Relaxed structures: amorphous In58Ge23Mg13Al6 oxide

A learned potential made each cell by melting and quenching, and DFT then relaxed it at 0 K.

A cell of the glass, with its volume free (Al2Ge9In22Mg5O59), relaxed in r2SCAN+rVV10:
97
Lattice="10.6775 0 0 0 10.6775 0 0 0 10.6775" pbc="T T T"
In 9.685 0.313 0.009
O 0.279 4.187 0.124
O 2.879 3.735 0.158
Mg 2.536 10.363 0.5
In 1.637 7.411 0.55
O 8.466 9.438 0.73
Ge 5.131 0.817 0.842
In 4.874 3.804 0.839
In 8.862 3.921 0.939
O 9.08 1.921 0.992
O 0.728 0.189 1.222
Ge 1.602 4.282 1.319
O 3.553 0.988 1.612
O 8.868 5.941 1.556
O 5.75 8.377 1.593
O 6.764 4.3 1.703
O 2.726 8.824 1.712
O 2.003 5.849 1.853
In 6.702 6.444 1.959
O 6.377 0.783 2.076
O 0.117 7.865 2.136
Mg 10.432 1.63 2.542
O 1.292 3.078 2.549
In 7.466 9.687 2.517
Ge 9.535 6.936 2.848
O 4.638 3.213 2.889
In 0.954 9.582 2.898
O 4.75 6.249 3.045
O 9.016 3.131 3.087
In 6.701 2.714 3.22
O 7.999 7.719 3.237
In 4.218 8.443 3.18
O 9.331 10.62 3.21
In 2.971 2.068 3.421
O 1.29 0.76 3.932
O 5.894 9.506 4.086
O 9.812 5.788 4.22
O 2.419 8.936 4.358
Ge 9.14 4.16 4.47
Ge 4.086 5.847 4.642
O 7.046 1.365 4.782
O 7.384 4.275 4.753
O 2.332 5.614 4.825
O 4.082 0.819 4.927
O 10.426 8.373 4.909
Ge 5.75 0.261 5.125
In 9.485 10.304 5.171
O 4.323 7.457 5.348
O 2.559 2.838 5.571
O 10.086 3.385 5.694
O 4.894 4.645 5.664
O 7.115 6.726 5.707
In 1.588 7.439 5.689
In 2.191 10.641 5.653
Ge 6.539 5.102 6.163
In 9.074 7.274 6.171
In 1.277 4.415 6.304
O 0.021 0.593 6.53
O 8.281 9.258 6.476
O 0.072 6.183 6.761
In 5.8 8.138 6.751
O 5.932 10.277 6.756
Ge 3.502 2.392 7.009
O 1.806 9.001 7.073
O 2.793 0.809 7.549
O 5.102 2.02 7.529
O 7.243 4.214 7.495
In 9.706 2.21 7.564
O 2.521 6.526 7.59
O 5.733 6.239 7.799
Al 7.862 10.184 7.955
O 7.933 1.295 8.13
O 2.837 3.676 8.054
O 0.266 3.788 8.085
Mg 4.618 0.066 8.235
O 4.336 8.766 8.172
O 8.425 6.635 8.268
In 0.75 10.28 8.329
Al 2.743 8.089 8.46
Mg 6.514 2.687 8.706
In 3.905 5.403 8.652
In 10.175 5.5 8.885
O 6.896 9.049 8.893
O 9.443 9.785 8.871
Ge 7.04 5.513 8.994
O 0.316 1.408 9.26
Mg 1.442 3.033 9.494
O 5.563 4.486 9.59
O 8.358 4.419 9.665
O 1.917 9.166 9.691
In 8.645 8.031 9.939
O 3.482 7.042 9.984
O 10.623 7.151 9.98
In 5.295 8.308 10.157
O 4.565 10.339 10.289
O 6.823 6.729 10.407
O 5.649 2.116 10.482

A cell of the glass, with its volume free (Al3Ge9In23Mg5O62), relaxed in r2SCAN+rVV10:
102
Lattice="10.987 0 0 0 10.987 0 0 0 10.987" pbc="T T T"
O 4.999 9.912 0.029
O 7.22 0.913 0.219
Mg 1.818 7.811 0.176
O 10.84 8.254 0.183
Ge 9.908 5.052 0.305
O 2.719 6.106 0.618
O 0.408 4.459 0.837
In 7.111 9.836 0.791
O 6.101 4.705 0.922
O 0.944 10.762 1.125
In 7.975 2.44 1.213
O 3.589 1.24 1.508
O 9.156 6.024 1.581
In 7.088 6.541 1.606
In 4.164 5.128 1.76
O 2.685 8.61 1.812
In 3.988 10.226 1.84
In 10.126 7.951 2.102
O 9.75 1.525 2.281
Ge 0.019 0.308 2.48
O 5.249 6.809 2.544
O 8.098 8.395 2.453
O 5.944 10.215 2.486
Mg 0.841 4.716 2.673
O 2.702 4.056 2.761
O 0.755 6.759 2.895
O 7.716 3.223 3.028
O 10.248 9.836 3.132
Ge 2.18 7.771 3.234
In 3.189 2.145 3.347
O 1.204 0.858 3.685
O 5.293 2.37 3.872
O 3.611 10.926 3.924
O 10.445 3.973 4.069
O 7.258 5.508 4.066
Ge 6.472 3.767 4.236
In 8.41 9.502 4.224
In 5.744 0.259 4.26
In 9.048 2.124 4.272
O 3.251 6.852 4.277
O 7.8 0.469 4.454
O 1.544 8.868 4.462
In 5.599 6.96 4.584
Al 2.034 10.541 4.635
O 5.026 4.725 4.88
In 9.242 5.438 4.958
O 9.307 7.548 5.058
O 6.442 9.031 5.053
O 2.686 2.924 5.384
O 7.415 3.115 5.628
O 10.299 1.783 5.826
In 0.606 3.366 5.944
In 1.822 6.892 5.89
Ge 3.871 4.113 6.074
O 0.401 5.421 6.142
O 9.614 9.891 6.151
O 5.127 0.439 6.322
O 1.874 10.926 6.293
O 5.816 6.936 6.661
Ge 9.64 8.235 6.662
O 3.174 5.503 6.788
O 8.517 5.502 6.888
In 6.389 9.667 7.03
In 10.886 0.306 7.129
In 3.272 1.224 7.09
In 6.465 1.953 7.093
O 2.673 8.189 7.197
O 4.562 3.024 7.293
Al 7.257 6.532 7.522
O 0.024 7.576 7.497
O 1.377 2.097 7.632
O 7.415 0.248 7.808
Mg 4.205 7.102 7.785
O 8.213 8.078 7.805
O 10.378 3.779 8.063
Mg 0.244 5.656 8.281
O 5.031 8.935 8.383
Al 1.496 8.43 8.472
O 0.402 9.848 8.581
In 8.49 4.233 8.67
O 6.938 2.857 8.943
O 10.051 1.32 8.974
Ge 0.441 2.686 9.037
O 7.01 5.702 9.022
O 3.779 0.608 9.095
O 1.506 4.262 9.186
O 4.203 5.857 9.265
O 1.578 6.798 9.35
Mg 8.148 0.798 9.475
Ge 4.119 9.873 9.533
O 9.769 5.942 9.723
In 5.626 4.4 9.845
O 2.566 9.131 9.846
Ge 2.663 5.347 9.988
In 9.056 7.979 9.958
O 8.881 10.06 10.334
O 1.06 1.78 10.419
In 10.91 10.74 10.361
In 3.066 1.885 10.679
O 3.749 3.799 10.689
O 8.852 3.699 10.808
O 7.249 7.873 10.959

A cell of the glass, with its volume free (Al2Ge9In22Mg5O59), relaxed in r2SCAN+rVV10:
97
Lattice="10.767 0 0 0 10.767 0 0 0 10.767" pbc="T T T"
O 3.127 8.866 0.029
Ge 3.763 1.308 0.185
O 2.121 0.624 0.262
O 3.382 5.842 0.637
In 7.58 8.568 0.576
O 9.966 2.381 0.656
O 5.693 7.652 0.65
O 4.975 0.25 0.929
O 9.337 6.908 1.231
In 9.167 0.415 1.349
O 4.035 2.688 1.302
O 0.822 9.224 1.326
O 0.931 4.707 1.547
In 6.149 2.028 1.558
In 5.278 5.733 1.774
In 4.409 9.057 1.819
O 8.608 9.333 2.205
Mg 0.183 2.846 2.415
O 8.687 3.95 2.45
O 6.02 3.872 2.519
Mg 10.296 8.412 2.509
O 7.45 0.983 2.731
In 10.054 5.471 2.74
In 2.349 6.002 2.694
In 1.416 10.761 2.694
O 1.924 2.002 2.755
O 4.127 7.159 2.95
O 10.309 1.04 2.97
Al 3.412 2.814 3.012
O 6.143 9.077 3.206
O 3.222 9.972 3.208
O 6.71 6.113 3.288
O 0.634 6.948 3.31
O 3.442 4.489 3.6
Ge 7.429 4.452 3.609
Ge 7.186 10.374 3.819
O 0.455 4.079 3.983
O 0.352 9.43 4.039
O 4.321 1.966 4.228
O 8.834 5.592 4.483
In 5.77 7.463 4.558
O 8.53 10.016 4.867
In 3.636 0.071 5.004
In 10.295 0.376 4.981
Mg 1.068 7.912 4.983
O 7.215 3.516 5.101
O 6.116 0.201 5.16
Ge 0.415 3.627 5.638
O 2.453 6.589 5.614
O 1.611 0.405 5.713
In 3.496 4.744 5.726
O 4.484 8.833 5.701
In 5.691 2.229 5.815
O 10.033 2.273 5.885
Ge 8.962 6.082 6.148
O 7.545 7.416 6.109
O 4.965 6.305 6.231
O 1.999 3.371 6.29
O 10.176 7.431 6.434
Mg 8.767 8.959 6.461
O 1.991 8.745 6.645
O 10.305 4.794 6.679
Ge 3.63 7.555 6.736
O 4.233 0.747 6.914
In 8.563 3.209 7.058
O 4.515 3.536 7.084
O 10.21 10.269 7.129
In 5.663 10.089 7.205
Ge 1.256 10.309 7.304
O 7.96 5.222 7.378
O 6.86 2.193 7.62
Mg 3.001 2.267 7.766
O 7.546 9.723 7.776
In 6.553 6.68 7.927
In 0.899 7.209 7.915
O 4.965 8.212 8.15
O 2.878 6.629 8.227
O 1.725 0.863 8.333
In 8.825 0.101 8.87
O 9.297 2.221 8.89
In 5.685 3.433 8.935
O 1.173 9.081 8.899
O 1.797 3.373 9.258
O 4.239 1.962 9.421
O 5.552 5.516 9.371
O 8.24 7.467 9.547
O 0.317 6.426 9.746
In 0.545 1.844 9.773
In 4.148 7.22 9.888
O 8.971 4.729 10.05
Ge 9.382 6.352 10.318
O 10.503 10.704 10.28
Al 8.699 3.097 10.414
In 1.736 4.944 10.449
Ge 1.461 9.68 10.533
O 6.983 2.8 10.584
O 7.757 10.559 10.639

A cell of the glass, with its volume free (Al2Ge9In22Mg5O59), relaxed in r2SCAN+rVV10:
97
Lattice="10.8303 0 0 0 10.8303 0 0 0 10.8303" pbc="T T T"
O 3.73 5.486 0.122
O 9.609 2.575 0.234
O 8.803 5.241 0.182
In 6.428 0.819 0.318
In 2.472 1.106 0.281
Ge 5.285 6.329 0.293
O 6.67 2.887 0.368
Ge 4.312 9.114 0.474
In 1.983 6.81 0.616
Al 8.229 3.641 0.694
O 0.929 5.019 1.021
O 4.871 7.694 1.347
Ge 8.156 9.057 1.273
In 10.018 0.833 1.469
O 6.14 5.45 1.534
O 3.405 2.761 1.552
O 6.641 9.941 1.715
O 1.283 0.699 1.894
O 9.66 9.679 1.927
O 3.929 10.184 1.857
In 8.31 5.936 2.315
O 8.263 3.905 2.434
O 1.915 7.897 2.528
O 5.638 1.318 2.684
O 8.089 7.91 2.71
Ge 0.905 4.829 2.786
Al 5.431 10.405 2.868
Ge 4.191 2.332 3.028
In 1.703 9.939 3.049
O 8.595 1.279 3.064
O 0.805 3.182 3.249
O 2.508 5.53 3.326
In 4.998 5.612 3.315
O 10.386 5.902 3.317
Mg 7.055 2.721 3.365
O 5.171 3.619 3.672
Mg 9.258 9.084 3.858
O 3.155 1.47 4.145
Ge 2.495 7.269 4.129
O 6.957 5.874 4.162
O 0.027 10.154 4.237
O 4.253 7.093 4.536
O 5.29 10.019 4.526
Ge 8.664 1.048 4.816
O 2.534 9.082 4.814
In 1.345 2.566 5.12
O 8.265 10.216 5.206
O 7.397 2.212 5.318
In 10.205 6.202 5.394
O 10.124 1.686 5.621
O 1.478 6.797 5.559
O 9.328 8.046 5.617
In 3.709 0.059 5.692
Ge 6.983 5.467 5.843
O 0.195 4.346 5.938
In 5.57 8.508 5.88
In 0.339 10.211 6.233
O 1.82 0.817 6.321
O 5.775 4.307 6.326
O 8.595 5.115 6.387
O 2.585 3.429 6.688
O 6.235 6.786 6.763
Mg 2.554 8.046 6.872
In 9.508 3.258 6.978
Ge 8.551 9.036 6.959
O 4.056 9.272 7.1
In 6.171 2.461 7.24
O 4.575 1.17 7.278
In 1.603 5.142 7.309
O 6.851 9.382 7.364
O 0.989 8.812 7.603
O 9.564 10.368 7.608
O 3.096 6.423 7.831
In 4.898 5.52 7.968
In 2.296 1.921 8.094
O 8.046 2.322 8.163
O 8.633 7.758 8.231
O 0.055 2.425 8.395
Mg 4.423 10.563 8.649
O 5.138 3.672 8.769
O 0.083 5.277 8.794
Mg 6.887 8.312 9.145
O 2.54 0.114 9.181
In 9.391 1.004 9.189
O 5.875 6.628 9.526
In 1.027 9.422 9.552
In 9.55 6.719 9.742
O 2.293 2.935 9.974
O 5.439 9.534 10.023
In 0.327 3.733 10.186
O 0.152 0.279 10.373
O 4.563 1.189 10.385
O 0.331 7.711 10.547
O 2.811 8.58 10.59
O 8.25 0.036 10.709
In 4.509 3.355 10.664
O 7.97 7.96 10.786

A cell of the glass, with its volume free (Al3Ge9In23Mg5O62), relaxed in r2SCAN+rVV10:
102
Lattice="10.9638 0 0 0 10.9638 0 0 0 10.9638" pbc="T T T"
In 5.623 2.038 0.14
In 9.046 10.807 0.146
Mg 7.739 4.423 0.173
O 9.588 3.484 0.404
In 4.755 6.711 0.401
O 4.625 0.262 0.466
Mg 2.974 10.099 0.526
O 10.475 7.559 0.594
In 10.549 5.31 0.967
In 8.093 7.706 1.095
Mg 2.813 4.499 1.276
O 8.5 5.785 1.379
O 1.555 6.169 1.404
O 7.849 9.689 1.51
O 4.174 2.929 1.581
O 6.918 3.222 1.621
O 1.592 3.011 1.724
O 6.016 7.678 1.813
O 2.012 0.336 1.883
Ge 0.863 7.886 1.868
O 2.443 8.69 1.856
O 9.295 0.831 2.052
Ge 3.069 1.728 2.326
O 4.215 5.609 2.299
O 10.723 9.28 2.388
In 8.771 2.77 2.695
O 10.441 4.353 2.881
In 5.729 4.227 2.992
In 0.065 0.236 3.217
O 4.32 0.697 3.259
Ge 0.918 3.234 3.361
In 7.934 10.485 3.392
Ge 5.637 7.726 3.505
In 3.086 9.986 3.515
O 0.795 7.14 3.561
In 2.761 6.413 3.712
O 2.295 2.052 3.951
O 10.632 2.134 3.98
O 4.003 8.153 3.989
O 1.859 4.539 4.092
O 7.839 4.144 4.175
O 7.61 1.385 4.269
O 6.13 6.255 4.346
O 8.912 7.247 4.261
O 6.538 9.064 4.304
In 9.529 5.321 4.449
In 10.558 8.489 4.542
O 1.266 9.938 4.567
O 5.032 3.469 4.769
O 9.448 10.24 4.79
In 4.028 1.698 5.255
In 7.443 7.605 5.687
O 3.284 10.703 5.7
O 3.076 6.191 5.802
Ge 7.363 1.337 6.005
In 6.468 4.478 5.954
In 1.917 4.503 6.147
O 10.828 5.061 6.079
O 5.742 0.639 6.154
Ge 1.626 9.865 6.391
O 0.21 8.583 6.545
In 4.932 9.723 6.575
O 5.53 7.74 6.747
O 2.749 2.595 6.778
O 7.315 2.845 6.903
O 7.896 5.831 6.896
Al 4.22 6.57 7.074
O 8.409 0.604 7.243
O 2.82 8.814 7.217
O 0.665 0.08 7.281
O 8.038 8.665 7.323
In 9.686 9.936 7.265
O 5.139 5.112 7.408
In 9.742 5.244 7.794
O 2.251 4.591 8.225
Ge 2.718 2.819 8.551
O 9.763 3.413 8.605
O 4.781 9.791 8.624
O 3.593 6.972 8.71
In 7.303 7.173 8.688
In 8.177 2.036 8.839
Ge 3.286 8.775 9.019
Mg 0.699 0.198 9.237
Mg 5.298 4.425 9.194
O 9.374 6.683 9.208
O 4.246 2.725 9.338
O 1.388 2.125 9.442
O 1.187 7.235 9.367
O 10.165 9.567 9.505
Ge 2.064 5.749 9.597
O 2.124 9.913 9.748
O 6.805 3.286 9.829
Al 10.573 7.867 9.787
O 10.06 1.237 9.944
Al 10.764 2.969 10.039
O 0.713 4.654 10.246
O 6.324 5.885 10.177
O 7.352 8.506 10.247
O 7.242 0.631 10.255
In 5.887 9.933 10.416
O 3.485 5.198 10.547
O 4.135 8.552 10.723

A cell of the glass, with its volume free (Al2Ge9In24Mg5O62), relaxed in r2SCAN+rVV10:
102
Lattice="10.8918 0 0 0 10.8918 0 0 0 10.8918" pbc="T T T"
In 7.946 5.824 0.066
O 3.399 6.923 0.224
O 9.483 9.66 0.298
In 5.637 2.117 0.541
O 5.831 8.766 0.657
O 7.242 0.757 0.966
Ge 2.884 0.061 1.093
Ge 8.731 2.172 1.149
O 7.556 3.483 1.119
In 3.611 4.899 1.071
O 1.553 1.225 1.188
O 10.446 3.063 1.229
In 1.763 7.744 1.18
Mg 10.783 4.963 1.359
O 4.465 0.614 1.652
O 1.704 5.507 1.761
O 7.656 6.198 2.012
O 2.576 9.515 2.034
Mg 10.015 9.923 2.196
In 6.604 9.968 2.163
O 5.025 3.183 2.28
O 0.088 7.97 2.481
O 9.259 1.247 2.567
O 4.827 5.781 2.554
In 6.587 4.58 2.82
In 0.415 1.99 3.049
O 8.368 9.256 2.955
O 10.119 5.368 3.13
In 8.974 7.306 3.136
O 2.951 7.245 3.343
In 4.528 1.63 3.596
O 0.308 10.792 3.561
In 1.088 6.298 3.742
O 2.259 2.704 3.782
O 6.446 0.698 3.881
In 3.548 9.109 3.932
O 5.656 9.153 3.893
Ge 4.216 6.192 4.177
Mg 8.279 1.665 4.319
O 7.58 3.505 4.291
O 3.405 0.148 4.565
O 5.816 5.508 4.841
O 10.242 2.697 4.853
O 2.88 5.206 4.872
O 8.181 6.635 4.92
In 9.349 4.763 4.997
Ge 0.767 10.215 5.11
Ge 2.863 3.485 5.234
O 1.784 8.788 5.184
Ge 6.452 10.255 5.199
O 4.511 2.883 5.322
O 8.164 0.041 5.518
O 0.199 6.093 5.557
Al 6.585 7.078 5.585
O 4.506 7.419 5.554
O 1.3 0.663 6.111
In 6.335 3.858 6.108
O 6.964 8.772 6.111
O 10.404 9.441 6.138
O 5.394 10.826 6.531
In 3.291 0.124 6.686
In 0.187 2.318 6.755
O 2.069 3.293 6.793
O 8.383 4.412 6.795
In 0.927 7.606 6.823
Ge 9.15 10.455 6.892
O 6.895 2.109 7.032
O 6.509 6.587 7.299
O 9.539 1.139 7.538
In 4.231 6.53 7.562
O 4.786 4.493 7.794
O 2.317 9.396 7.754
O 2.179 6.302 7.931
Mg 8.323 6.026 7.958
Al 5.82 1.114 8.063
O 4.03 1.412 8.14
O 10.28 6.875 8.119
In 6.708 8.608 8.24
O 8.836 9.523 8.332
In 8.394 2.845 8.407
O 10.524 3.41 8.486
In 3.273 3.257 8.657
O 6.484 10.577 8.925
In 0.542 5.298 8.971
O 4.825 7.973 8.996
O 1.003 0.628 9.084
O 7.824 4.635 9.308
Ge 1.854 10.007 9.334
O 6.348 2.264 9.459
Mg 5.887 4.308 9.463
O 7.933 7.421 9.559
In 9.905 8.101 9.866
O 1.75 3.882 9.981
In 8.141 10.753 10.11
O 1.058 8.654 10.193
O 9.19 1.712 10.333
In 0.471 2.188 10.327
O 3.236 10.404 10.356
O 4.31 3.559 10.539
O 5.756 5.878 10.711
O 10.234 6.045 10.736
Ge 5.024 7.497 10.714
